Relaxed structures from a DFT study of these cases, among others:
- the reaction AlCl2* + F* + HCl(g) → AlCl3* + HF(g) at a top Al atom (originally bonded to 5 F) on α-AlF3(11-20)
- the reaction AlCl3* → Al vacancy + AlCl3(g) at a top Al atom (originally bonded to 5 F) on α-AlF3(11-20)
- the reaction Al* + 3 F* → Al vacancy + AlF3(g) at a top Al atom (originally bonded to 5 F) on α-AlF3(11-20)
- the reaction Al* + 3 F* + 3 HCl(g) → Al vacancy + AlCl3(g) + 3 HF(g) at a top Al atom (originally bonded to 5 F) on α-AlF3(11-20)
- the vacancy left by removing a top Al atom (originally bonded to 5 F) and 3 F on α-AlF3(11-20)
- the etch reaction AlF3(s) + 3 HCl(g) → AlCl3(g) + 3 HF(g) of bulk AlF3 (R-3c)
- gaseous AlCl3
- the reaction AlCl2* + F* + SiCl4(g) → AlCl3* + SiFCl3(g) at a top Al atom (originally bonded to 5 F) on α-AlF3(11-20)

They can include metastable forms and reference structures, such as a clean host or a free molecule. Learned potentials proposed many of the starting structures, and made any amorphous part.

A slab (Al32Cl3F93), relaxed in r2SCAN+rVV10 with the first 20 atoms held:
128
Lattice="11.8504 0 0 4.3882 11.694 0 0 0 30" pbc="T T F"
F 0.965 1.328 6.005
F 8.915 1.521 6.021
F 5.028 4.251 6.005
F 12.96 4.435 6.013
F 9.062 7.156 6.022
F 5.164 7.356 6.008
F 13.143 10.1 6.006
F 9.213 10.267 6
F 6.961 2.878 6.901
F 11.018 5.801 6.902
F 15.077 8.724 6.902
F 7.287 11.648 6.902
Al 1.901 1.391 7.354
Al 7.961 1.445 7.357
Al 5.964 4.315 7.354
Al 12.016 4.366 7.356
Al 10.017 7.234 7.358
Al 4.225 7.288 7.354
Al 8.283 10.21 7.353
Al 14.081 10.161 7.354
F 12.88 2.877 7.973
F 5.094 5.801 7.97
F 9.156 8.726 7.974
F 13.211 11.648 7.976
F 6.491 0.764 8.124
F 3.361 2.076 8.135
F 10.546 3.685 8.119
F 11.485 7.913 8.121
F 6.824 9.531 8.134
F 15.551 10.841 8.113
F 7.422 4.987 8.155
F 2.768 6.609 8.159
F 13.491 9.264 8.746
F 1.32 0.499 8.754
F 8.534 2.336 8.76
F 5.366 3.43 8.756
F 12.598 5.249 8.772
F 9.443 6.347 8.765
F 4.817 8.175 8.757
F 8.864 11.105 8.755
F 10.853 1.413 9.217
F 7.131 7.261 9.244
F 11.168 10.185 9.214
F 3.046 4.337 9.274
Al 12.064 8.7 9.65
Al 3.952 2.853 9.676
Al 9.966 2.899 9.656
Al 8.025 5.78 9.685
Al 14.012 5.827 9.695
Al 6.24 8.748 9.669
Al 16.132 11.62 9.652
Al 10.29 11.675 9.657
F 4.93 1.417 10.121
F 9.004 4.341 10.13
F 13.039 7.266 10.126
F 5.26 10.185 10.118
F 11.39 3.517 10.544
F 14.717 10.99 10.537
F 7.298 0.612 10.573
F 2.551 2.216 10.584
F 6.626 5.169 10.612
F 3.56 6.434 10.621
F 10.676 8.067 10.579
F 7.648 9.362 10.589
F 0.512 0.763 11.139
F 9.339 2.054 11.135
F 5.605 7.912 11.149
F 12.676 9.564 11.109
F 9.673 10.841 11.149
F 4.598 3.69 11.157
F 13.374 5.011 11.216
F 8.662 6.624 11.166
F 6.991 2.905 11.614
F 11.016 5.781 11.63
F 15.052 8.703 11.575
F 7.281 11.627 11.598
Al 14.091 10.16 12.018
Al 1.921 1.367 12.062
Al 7.929 1.443 12.054
Al 5.996 4.327 12.086
Al 11.957 4.319 12.059
Al 10.083 7.249 12.083
Al 4.202 7.303 12.076
Al 8.277 10.207 12.067
F 12.887 2.863 12.484
F 5.091 5.812 12.504
F 9.204 8.744 12.506
F 13.218 11.657 12.462
F 10.496 3.683 12.879
F 15.541 10.711 12.902
F 6.492 0.903 12.983
F 3.355 1.935 12.966
F 11.557 7.804 12.968
F 6.873 9.622 12.995
F 7.382 4.91 13.055
F 2.805 6.746 13.077
F 13.476 9.389 13.509
F 1.329 0.579 13.584
F 8.497 2.18 13.613
F 5.416 3.496 13.587
F 9.479 6.481 13.594
F 4.805 8.115 13.577
F 8.846 11.017 13.598
F 10.882 1.402 13.717
F 3.114 4.341 13.671
F 11.219 10.274 13.731
F 7.108 7.252 13.837
Cl 12.338 5.125 14.26
Al 16.076 11.586 14.331
Al 5.896 0.008 14.386
Al 9.962 2.846 14.361
Al 3.934 2.855 14.354
Al 8.065 5.806 14.426
Al 6.261 8.76 14.406
Al 11.999 8.792 14.378
Al 2.583 5.833 14.575
F 9.056 4.336 14.78
F 5.247 10.196 14.831
F 4.925 1.446 14.87
F 10.735 8.481 15.402
F 2.877 2.78 15.62
F 15.009 11.422 15.575
Cl 13.534 7.687 15.689
F 10.701 2.723 15.822
F 7.171 8.87 15.768
F 11.131 11.633 15.795
Cl 4.247 5.696 15.879
F 7.389 5.839 15.919

A slab (Al32Cl3F93), relaxed in r2SCAN+rVV10 with the first 20 atoms held:
128
Lattice="11.8504 0 0 4.3882 11.694 0 0 0 30" pbc="T T F"
F 0.965 1.328 6.005
F 8.915 1.521 6.021
F 5.028 4.251 6.005
F 12.96 4.435 6.013
F 9.062 7.156 6.022
F 5.164 7.356 6.008
F 13.143 10.1 6.006
F 9.213 10.267 6
F 6.961 2.878 6.901
F 11.018 5.801 6.902
F 15.077 8.724 6.902
F 7.287 11.648 6.902
Al 1.901 1.391 7.354
Al 7.961 1.445 7.357
Al 5.964 4.315 7.354
Al 12.016 4.366 7.356
Al 10.017 7.234 7.358
Al 4.225 7.288 7.354
Al 8.283 10.21 7.353
Al 14.081 10.161 7.354
F 12.877 2.875 7.975
F 5.093 5.8 7.968
F 9.161 8.727 7.971
F 13.213 11.647 7.976
F 6.496 0.761 8.127
F 3.366 2.087 8.108
F 10.542 3.685 8.116
F 6.826 9.524 8.14
F 15.552 10.842 8.108
F 7.423 4.989 8.152
F 2.782 6.638 8.203
F 11.477 7.913 8.153
F 1.328 0.491 8.748
F 5.378 3.419 8.743
F 8.533 2.331 8.763
F 12.61 5.265 8.753
F 9.442 6.354 8.773
F 4.812 8.172 8.756
F 13.493 9.273 8.763
F 8.875 11.099 8.756
F 10.857 1.415 9.22
F 3.067 4.364 9.244
F 7.124 7.253 9.248
F 11.188 10.192 9.248
Al 16.141 11.619 9.64
Al 3.95 2.866 9.652
Al 9.962 2.901 9.658
Al 8.022 5.779 9.683
Al 14.012 5.828 9.716
Al 6.222 8.729 9.684
Al 12.071 8.702 9.676
Al 10.292 11.686 9.658
F 4.922 1.42 10.111
F 8.987 4.34 10.127
F 13.03 7.269 10.144
F 5.253 10.173 10.114
F 2.542 2.233 10.534
F 11.357 3.555 10.541
F 14.723 10.99 10.534
F 7.282 0.622 10.601
F 6.621 5.193 10.62
F 10.688 8.091 10.639
F 7.663 9.334 10.558
F 3.498 6.434 10.748
F 0.519 0.734 11.122
F 9.342 2.052 11.139
F 4.605 3.719 11.102
F 13.356 4.974 11.165
F 8.663 6.615 11.179
F 5.559 7.892 11.159
F 12.697 9.549 11.171
F 9.69 10.837 11.151
F 7.285 11.629 11.486
F 7.015 2.921 11.582
F 11.051 5.827 11.699
F 15.043 8.714 11.669
Al 1.946 1.363 12.015
Al 8.262 10.225 12.012
Al 14.127 10.207 12.025
Al 7.921 1.47 12.071
Al 5.983 4.328 12.067
Al 11.97 4.313 12.071
Al 10.054 7.246 12.109
Al 4.18 7.293 12.202
F 12.843 2.795 12.411
F 9.164 8.753 12.521
F 13.206 11.677 12.457
F 5.084 5.801 12.566
F 3.395 1.892 12.896
F 10.479 3.727 12.886
F 6.833 9.662 12.888
F 15.564 10.736 12.933
F 6.483 0.907 13.046
F 7.354 4.911 13.079
F 11.467 7.853 13.106
F 5.433 3.352 13.445
F 3.074 4.287 13.354
F 1.371 0.563 13.547
F 8.757 11.095 13.544
F 8.514 2.19 13.623
F 9.474 6.476 13.637
F 4.917 8.171 13.6
F 13.483 9.587 13.616
F 10.888 1.407 13.719
F 12.484 4.839 13.684
Cl 14.352 6.926 13.783
F 7.141 7.274 13.867
F 10.979 10.228 13.922
Al 3.889 2.953 14.283
Al 12.054 8.943 14.312
Al 16.139 11.623 14.344
Al 5.724 0.123 14.426
Al 9.992 2.879 14.353
Al 6.376 8.845 14.367
Al 8.045 5.788 14.45
F 9.008 4.313 14.822
Al 2.064 4.8 14.83
F 4.658 1.48 14.95
F 5.323 10.223 14.869
F 2.211 2.928 15.002
F 7.531 9.137 15.514
F 15.131 11.497 15.639
F 10.883 2.86 15.732
F 6.6 0.102 15.815
Cl 4.27 4.555 15.828
F 11.997 8.478 15.854
F 7.398 5.921 15.952
Cl 12.895 5.486 16.523

A slab (Al32Cl3F93), relaxed in r2SCAN+rVV10 with the first 20 atoms held:
128
Lattice="11.8504 0 0 4.3882 11.694 0 0 0 30" pbc="T T F"
F 0.965 1.328 6.005
F 8.915 1.521 6.021
F 5.028 4.251 6.005
F 12.96 4.435 6.013
F 9.062 7.156 6.022
F 5.164 7.356 6.008
F 13.143 10.1 6.006
F 9.213 10.267 6
F 6.961 2.878 6.901
F 11.018 5.801 6.902
F 15.077 8.724 6.902
F 7.287 11.648 6.902
Al 1.901 1.391 7.354
Al 7.961 1.445 7.357
Al 5.964 4.315 7.354
Al 12.016 4.366 7.356
Al 10.017 7.234 7.358
Al 4.225 7.288 7.354
Al 8.283 10.21 7.353
Al 14.081 10.161 7.354
F 12.883 2.878 7.979
F 5.091 5.801 7.968
F 9.154 8.722 7.972
F 13.215 11.647 7.968
F 3.374 2.082 8.097
F 10.549 3.669 8.122
F 11.493 7.945 8.112
F 6.513 0.794 8.18
F 7.414 4.985 8.152
F 2.772 6.644 8.174
F 6.84 9.533 8.192
F 15.534 10.814 8.169
F 1.298 0.494 8.749
F 12.605 5.279 8.731
F 9.419 6.34 8.748
F 8.523 2.331 8.761
F 5.39 3.422 8.753
F 4.804 8.176 8.765
F 13.53 9.275 8.769
F 8.906 11.1 8.75
F 10.818 1.374 9.239
F 3.092 4.374 9.187
F 11.235 10.241 9.25
F 7.08 7.234 9.276
Al 3.947 2.87 9.632
Al 5.917 0.005 9.707
Al 9.947 2.882 9.653
Al 8.006 5.763 9.679
Al 14.016 5.83 9.675
Al 6.206 8.722 9.72
Al 12.103 8.737 9.652
Al 16.127 11.605 9.686
F 4.908 1.431 10.123
F 8.983 4.327 10.121
F 13.026 7.273 10.131
F 5.262 10.179 10.146
F 2.525 2.237 10.506
F 10.655 8.152 10.493
F 11.345 3.482 10.554
F 7.271 0.612 10.721
F 6.641 5.146 10.664
F 3.48 6.455 10.725
F 7.614 9.292 10.662
F 14.787 10.961 10.709
F 0.519 0.768 11.139
F 9.331 2.057 11.14
F 4.548 3.724 11.109
F 13.386 4.885 11.052
F 8.678 6.639 11.109
F 5.497 7.908 11.202
F 12.732 9.572 11.166
F 9.65 10.84 11.159
F 11.01 5.805 11.391
F 7.26 11.587 11.532
F 6.921 2.871 11.645
Al 10.131 7.269 11.938
F 15.048 8.708 11.881
Al 1.969 1.395 11.993
Al 11.951 4.364 11.992
Al 5.922 4.269 12.097
Al 8.257 10.205 12.09
Al 7.977 1.519 12.177
Al 4.14 7.233 12.228
Al 14.08 10.18 12.192
F 12.817 2.828 12.447
F 5.11 5.782 12.545
F 9.26 8.759 12.49
F 8.871 0.019 12.592
F 3.434 1.892 12.843
F 11.577 7.847 12.835
F 10.563 3.896 13.029
F 7.334 4.774 13.135
F 6.914 9.595 13.128
F 6.616 0.992 13.229
F 7.35 7.221 13.171
F 15.479 10.784 13.24
F 12.54 5.461 13.261
F 2.879 6.606 13.333
F 9.638 6.413 13.444
F 1.423 0.46 13.47
F 2.75 4.125 13.525
F 8.662 2.429 13.559
F 5.224 3.522 13.567
F 8.831 11.085 13.582
F 4.934 7.987 13.728
F 13.398 9.402 13.674
F 11.187 10.327 13.825
F 11.011 1.637 14.031
Al 8.151 5.892 14.165
Al 6.543 8.299 14.326
Al 11.831 8.742 14.333
Al 11.838 0.195 14.368
Al 3.733 2.828 14.387
Al 5.808 0.062 14.491
Al 13.823 5.422 14.5
Al 10.058 3.142 14.633
F 4.889 1.54 14.947
F 8.985 4.631 15.01
F 2.446 2.141 15.207
F 10.438 8.368 15.176
F 7.229 6.76 15.358
Cl 12.034 4.095 15.61
Cl 13.11 7.322 15.631
F 6.512 9.259 15.645
Cl 3.646 4.831 15.919
F 4.382 11.259 15.854
F 9.599 2.339 16.006
F 10.746 11.423 16.003

A slab (Al32Cl3F93), relaxed in r2SCAN+rVV10 with the first 20 atoms held:
128
Lattice="11.8504 0 0 4.3882 11.694 0 0 0 30" pbc="T T F"
F 0.965 1.328 6.005
F 8.915 1.521 6.021
F 5.028 4.251 6.005
F 12.96 4.435 6.013
F 9.062 7.156 6.022
F 5.164 7.356 6.008
F 13.143 10.1 6.006
F 9.213 10.267 6
F 6.961 2.878 6.901
F 11.018 5.801 6.902
F 15.077 8.724 6.902
F 7.287 11.648 6.902
Al 1.901 1.391 7.354
Al 7.961 1.445 7.357
Al 5.964 4.315 7.354
Al 12.016 4.366 7.356
Al 10.017 7.234 7.358
Al 4.225 7.288 7.354
Al 8.283 10.21 7.353
Al 14.081 10.161 7.354
F 12.877 2.875 7.975
F 5.093 5.8 7.968
F 9.161 8.727 7.972
F 13.211 11.646 7.976
F 6.497 0.762 8.129
F 3.367 2.088 8.108
F 10.545 3.691 8.128
F 7.423 4.988 8.148
F 6.824 9.523 8.131
F 15.55 10.843 8.104
F 2.78 6.635 8.2
F 11.477 7.913 8.154
F 1.324 0.488 8.74
F 5.379 3.422 8.747
F 8.535 2.331 8.765
F 12.609 5.262 8.756
F 9.441 6.352 8.773
F 4.812 8.172 8.755
F 13.494 9.273 8.763
F 8.877 11.098 8.756
F 10.851 1.418 9.219
F 3.065 4.363 9.249
F 7.123 7.252 9.238
F 11.19 10.192 9.251
Al 16.135 11.619 9.634
Al 3.951 2.866 9.65
Al 9.963 2.906 9.667
Al 8.018 5.779 9.681
Al 14.008 5.826 9.719
Al 6.227 8.732 9.672
Al 12.072 8.701 9.678
Al 10.295 11.687 9.659
F 4.923 1.422 10.109
F 8.977 4.339 10.132
F 13.031 7.269 10.146
F 5.252 10.172 10.108
F 2.542 2.24 10.533
F 7.672 9.327 10.545
F 14.718 10.995 10.537
F 7.281 0.625 10.61
F 11.343 3.561 10.571
F 6.61 5.187 10.611
F 10.691 8.083 10.64
F 3.507 6.44 10.727
F 0.516 0.742 11.096
F 9.335 2.058 11.15
F 4.595 3.711 11.112
F 5.576 7.891 11.148
F 13.349 4.979 11.179
F 8.659 6.616 11.177
F 12.698 9.547 11.173
F 9.698 10.84 11.154
F 7.297 11.623 11.435
F 6.99 2.912 11.608
F 11.043 5.817 11.725
F 15.055 8.725 11.653
Al 1.95 1.349 11.994
Al 8.263 10.228 11.998
Al 14.126 10.207 12.029
Al 7.92 1.47 12.081
Al 5.971 4.331 12.066
Al 11.977 4.312 12.112
Al 10.051 7.245 12.112
Al 4.197 7.305 12.173
F 12.832 2.774 12.412
F 9.166 8.759 12.515
F 13.2 11.673 12.472
F 5.072 5.803 12.559
F 3.42 1.832 12.89
F 10.491 3.72 12.936
F 6.834 9.669 12.872
F 15.543 10.747 12.948
F 7.361 4.913 13.041
F 6.485 0.931 13.068
F 11.468 7.847 13.107
F 2.914 4.141 13.33
F 1.366 0.461 13.446
F 5.386 3.441 13.497
F 8.743 11.102 13.544
F 8.521 2.185 13.634
F 9.461 6.494 13.644
F 4.917 8.189 13.582
F 13.489 9.549 13.614
F 12.463 4.865 13.743
Cl 14.394 6.884 13.719
F 10.937 1.441 13.795
F 7.139 7.285 13.816
F 11.001 10.261 13.814
Al 3.856 2.917 14.284
Al 12.025 8.971 14.295
Al 5.719 0.106 14.419
Al 9.97 2.883 14.4
Al 8.015 5.797 14.421
Al 6.381 8.849 14.351
Al 16.157 11.621 14.356
F 8.993 4.349 14.816
Al 2.118 4.852 14.841
F 5.346 10.223 14.882
F 4.767 1.532 14.955
Cl 1.905 2.523 15.426
F 3.881 4.36 15.381
F 7.546 9.1 15.497
F 15.127 11.446 15.631
F 11.907 8.521 15.837
F 10.665 2.81 15.883
F 7.231 5.865 15.863
F 10.886 11.619 15.852
Cl 13.176 5.728 16.566
